Relaxed structures: RbScCr2O8

One point defect at a time was put into RbScCr2O8: Sc-on-Cr antisite; Cr interstitial; Li interstitial. The perfect cell has 36 atoms. Its lattice was held, and the atoms relaxed.

RbScCr2O8 (C2/m), relaxed in r2SCAN:
{"group": "C2/m", "cell": {"a": 9.05, "b": 5.607, "c": 8.1, "beta": 94.4}, "sites": [["Cr", "4i", 0.1302, 0.5, 0.2914], ["O", "4i", 0.1799, 0.5, 0.1064], ["O", "4i", 0.2253, 0, 0.5738], ["O", "8j", 0.0296, 0.2576, 0.3186], ["Rb", "2a", 0, 0, 0], ["Sc", "2c", 0, 0, 0.5]]}

RbScCr2O8 (C2/m), relaxed in PBEsol:
{"group": "C2/m", "cell": {"a": 9.223, "b": 5.585, "c": 8.022, "beta": 92.95}, "sites": [["Cr", "4i", 0.1387, 0.5, 0.2867], ["O", "4i", 0.1821, 0.5, 0.096], ["O", "4i", 0.2151, 0, 0.5876], ["O", "8j", 0.041, 0.2565, 0.3203], ["Rb", "2a", 0, 0, 0], ["Sc", "2c", 0, 0, 0.5]]}

RbScCr2O8 (C2/m), relaxed in HSE06:
{"group": "C2/m", "cell": {"a": 9.311, "b": 5.582, "c": 8.154, "beta": 92.73}, "sites": [["Cr", "4i", 0.1418, 0.5, 0.289], ["O", "4i", 0.1806, 0.5, 0.1024], ["O", "4i", 0.2124, 0, 0.5932], ["O", "8j", 0.0467, 0.2587, 0.3245], ["Rb", "2a", 0, 0, 0], ["Sc", "2c", 0, 0, 0.5]]}

A neutral Sc-on-Cr antisite in RbScCr2O8 (C2/m), 36-atom cell, spin-polarized, relaxed in r2SCAN:
36
Lattice="-9.0494 0 0.1074 3.9989 -2.8036 8.0295 -4.5247 8.4107 0.0537" pbc="T T T"
Rb -5.094 2.832 0.101
Rb -4.429 8.023 0.107
O -8.408 2.822 0.448
O -2.883 -0.052 0.912
O -11.733 5.786 1.169
Cr -8.239 2.828 2.126
Cr -3.447 0.016 2.409
Cr -3.322 5.663 2.525
O -4.365 1.38 2.577
O -6.684 2.916 2.604
O -4.251 4.311 2.584
O -9.032 4.116 2.699
O -8.903 7.087 2.732
O -8.865 1.44 2.76
O -4.267 7.018 2.804
O -2.212 0.045 3.491
O -2.169 5.622 3.679
Sc -0.293 -0.003 4.147
Sc -4.788 2.803 4.072
Sc -9.199 5.698 4.322
O -7.151 5.303 4.492
O -2.729 2.791 4.554
O 1.656 -0.192 5.443
O -0.592 4.107 5.531
O -4.86 4.429 5.466
O -0.885 -1.352 5.565
O -0.626 1.437 5.562
O -5.203 1.678 5.553
O -4.682 -1.504 5.742
Cr -1.571 2.797 5.702
Cr -6.057 5.531 5.69
Sc -5.428 0.041 6.494
O 1.517 -0.22 6.762
O -2.198 2.805 7.184
O -6.69 5.328 7.151
Rb -4.96 3.208 8.121

A neutral Sc-on-Cr antisite in RbScCr2O8 (C2/m), 36-atom cell, spin-polarized, relaxed in PBEsol:
36
Lattice="-9.223 0 -0.0163 4.1852 -2.7923 8.0186 -4.6115 8.3769 -0.0081" pbc="T T T"
Rb -5.176 2.826 0.033
Rb -4.483 7.959 0.047
O -8.614 2.812 0.295
O -2.882 -0.073 0.81
O -11.927 5.736 0.933
Cr -8.349 2.818 1.961
Cr -3.407 0.011 2.324
O -6.774 2.886 2.366
Cr -3.301 5.62 2.436
O -4.321 1.384 2.497
O -4.253 4.279 2.519
O -8.965 1.436 2.631
O -9.099 4.12 2.575
O -8.96 7.061 2.61
O -4.221 6.989 2.739
O -2.132 0.037 3.365
O -2.105 5.562 3.547
Sc -4.758 2.769 3.994
Sc -0.238 0.002 4.094
Sc -9.343 5.671 4.164
O -7.298 5.336 4.43
O -2.755 2.787 4.548
O -4.989 4.384 5.335
O 1.726 -0.128 5.431
O -0.839 -1.347 5.496
O -0.632 1.411 5.515
O -5.228 1.649 5.453
O -0.573 4.079 5.478
Cr -6.15 5.524 5.582
O -4.839 -1.531 5.662
Cr -1.562 2.779 5.67
Sc -5.538 0.036 6.401
O 1.578 -0.152 6.749
O -6.743 5.349 7.068
O -2.156 2.796 7.167
Rb -4.944 3.233 7.98

A neutral Cr interstitial in RbScCr2O8 (C2/m), 36-atom cell, spin-polarized, relaxed in r2SCAN:
37
Lattice="-9.0494 0 0.1074 3.9989 -2.8036 8.0295 -4.5247 8.4107 0.0537" pbc="T T T"
Rb -8.952 5.579 0.156
O -3.487 0.007 0.681
O -2.615 5.063 1.099
O -7.094 3.346 1.194
Cr -3.716 0.014 2.292
O -8.232 1.264 2.45
O -3.703 7.134 2.414
Cr -7.842 2.946 2.538
Cr -3.323 5.444 2.473
Cr -6.552 -0.007 2.716
O -4.57 4.41 2.745
O -5.041 1.243 2.772
O -9.091 3.983 2.772
O -9.559 7.166 2.779
O -2.12 -0.001 3.063
O -2.295 5.322 3.722
Sc -0.319 -0.011 3.804
O -6.854 3.063 3.822
Sc -4.829 2.775 4.219
Sc -9.32 5.662 4.243
O -7.148 0.031 4.505
O -2.788 2.771 4.585
O -7.284 5.652 4.59
O -0.543 1.449 5.242
O -0.55 -1.436 5.267
O -0.646 4.134 5.547
O -5.112 -1.406 5.634
Cr -1.52 2.735 5.633
O -5.116 1.425 5.712
O -5.204 4.288 5.652
Cr -6.074 5.697 5.706
Cr -6.038 0.014 5.846
O -2.036 2.584 7.139
O -6.671 5.899 7.172
O -6.726 -0.121 7.295
Rb -0.487 0.014 7.966
Rb -1.231 5.601 8.03

A neutral Cr interstitial in RbScCr2O8 (C2/m), 36-atom cell, spin-polarized, relaxed in PBEsol:
37
Lattice="-9.223 0 -0.0163 4.1852 -2.7923 8.0186 -4.6115 8.3769 -0.0081" pbc="T T T"
Rb -9.12 5.501 0.032
O -3.529 0.005 0.654
O -2.64 5.103 0.944
O -7.193 3.256 0.976
Cr -3.74 0.013 2.249
O -8.303 1.236 2.356
Cr -7.89 2.929 2.376
Cr -3.29 5.426 2.369
O -3.689 7.128 2.37
Cr -6.631 -0.006 2.626
O -9.12 4.018 2.624
O -9.635 7.155 2.627
O -5.027 1.219 2.699
O -4.518 4.349 2.675
O -2.185 -0.001 3.007
O -6.846 3.06 3.631
O -2.198 5.301 3.581
Sc -0.268 -0.01 3.735
Sc -9.442 5.576 4.041
Sc -4.874 2.815 4.109
O -7.274 0.012 4.445
O -2.856 2.781 4.607
O -7.439 5.615 4.566
O -0.558 -1.431 5.143
O -0.57 1.439 5.127
O -5.196 -1.393 5.498
O -0.666 4.133 5.498
O -5.227 1.4 5.588
Cr -1.535 2.723 5.586
O -5.309 4.263 5.565
Cr -6.166 5.686 5.608
Cr -6.128 -0.01 5.714
O -2.07 -2.436 7.109
O -1.985 2.55 7.115
O 2.422 -0.126 7.189
Rb -0.388 0.063 7.893
Rb -1.065 5.594 7.949

A neutral Li interstitial in RbScCr2O8 (C2/m), 36-atom cell, spin-polarized, relaxed in r2SCAN:
37
Lattice="-9.0494 0 0.1074 3.9989 -2.8036 8.0295 -4.5247 8.4107 0.0537" pbc="T T T"
Rb -8.993 5.674 0.11
O -3.057 0 0.814
O -7.454 2.854 0.941
O -2.874 5.557 0.92
Cr -3.463 0.004 2.367
Cr -8.032 2.826 2.432
Cr -3.485 5.582 2.396
O -8.908 1.426 2.624
O -4.441 4.244 2.615
O -4.369 6.981 2.571
O -4.615 1.302 2.678
O -8.985 4.165 2.662
O -9.138 7.112 2.72
Li -6.055 0 2.841
O -2.247 -0.003 3.503
O -6.814 2.823 3.526
O -2.29 5.595 3.514
Sc -0.286 -0.008 4.013
Sc -4.773 2.773 4.061
Sc -9.289 5.644 4.105
O -7.197 0.003 4.472
O -2.786 2.774 4.668
O -7.306 5.628 4.711
O -0.586 -1.46 5.476
O -0.573 1.455 5.466
O -0.636 4.17 5.478
O -5.163 -1.343 5.595
O -5.186 1.363 5.619
O -5.171 4.238 5.553
Cr -6.112 0.002 5.742
Cr -1.524 2.796 5.717
Cr -6.064 5.61 5.783
O -6.838 -0.026 7.158
O -2.045 2.786 7.229
O -6.61 5.636 7.288
Rb -0.732 5.571 8.033
Rb -0.586 -0.021 8.074

A neutral Li interstitial in RbScCr2O8 (C2/m), 36-atom cell, spin-polarized, relaxed in PBEsol:
37
Lattice="-9.223 0 -0.0163 4.1852 -2.7923 8.0186 -4.6115 8.3769 -0.0081" pbc="T T T"
O -7.631 2.852 0.705
O -3.019 -0.045 0.76
O -2.903 5.543 0.766
Cr -8.085 2.797 2.243
Cr -3.459 -0.008 2.302
Cr -3.437 5.575 2.277
O -8.999 1.421 2.469
O -4.351 6.957 2.478
O -4.509 1.315 2.579
O -8.969 4.164 2.585
O -4.363 4.221 2.561
O -9.157 7.078 2.594
Li -6.055 0.039 2.798
O -6.762 2.708 3.225
O -2.171 5.63 3.327
O -2.189 -0.019 3.351
Sc -0.214 -0.01 3.945
Sc -4.819 2.809 3.995
Sc -9.426 5.585 4.011
O -7.337 0.004 4.337
O -2.885 2.744 4.7
O -7.504 5.638 4.75
O -0.615 -1.434 5.396
O -0.615 1.428 5.377
O -5.313 4.22 5.435
O -0.697 4.151 5.437
O -5.316 -1.35 5.481
O -5.314 1.362 5.462
Cr -6.259 0.008 5.621
Cr -1.568 2.758 5.689
Cr -6.174 5.614 5.722
O 2.236 0.009 7.056
O -2.02 2.716 7.229
O -6.601 5.657 7.271
Rb -0.543 0.045 7.993
Rb -4.961 2.811 7.999
Rb -0.575 5.531 7.966

A neutral Li interstitial in RbScCr2O8 (C2/m), 36-atom cell, spin-polarized, relaxed in HSE06:
37
Lattice="-9.3107 0 -0.032 4.2395 -2.7911 8.159 -4.6553 8.3733 -0.016" pbc="T T T"
Rb -9.237 5.669 -0.031
O -3.151 -0.008 0.762
O -7.64 2.87 0.808
O -2.912 5.519 0.862
Cr -3.449 0.002 2.324
Cr -8.125 2.819 2.312
Cr -3.444 5.554 2.348
O -9 1.438 2.524
O -4.337 6.928 2.543
O -9.05 4.147 2.608
O -4.368 4.219 2.621
O -4.599 1.282 2.693
O -9.25 7.087 2.665
Li -6.043 -0.004 2.886
O -2.149 -0.002 3.346
O -6.848 2.795 3.313
O -2.197 5.591 3.386
Sc -0.227 -0.007 4.001
Sc -4.844 2.758 4.032
Sc -9.49 5.621 4.016
O -7.391 0.003 4.428
O -2.909 2.746 4.817
O -7.558 5.62 4.785
O -0.645 -1.454 5.443
O -0.637 1.452 5.433
O -5.38 -1.332 5.547
O -0.725 4.14 5.479
O -5.384 4.233 5.475
O -5.4 1.353 5.563
Cr -6.322 0.004 5.691
Cr -6.243 5.602 5.745
Cr -1.578 2.768 5.753
O 2.265 -0.019 7.12
O -1.989 2.74 7.281
O -6.678 5.642 7.266
Rb -0.506 -0.028 8.141
Rb -0.63 5.522 8.103
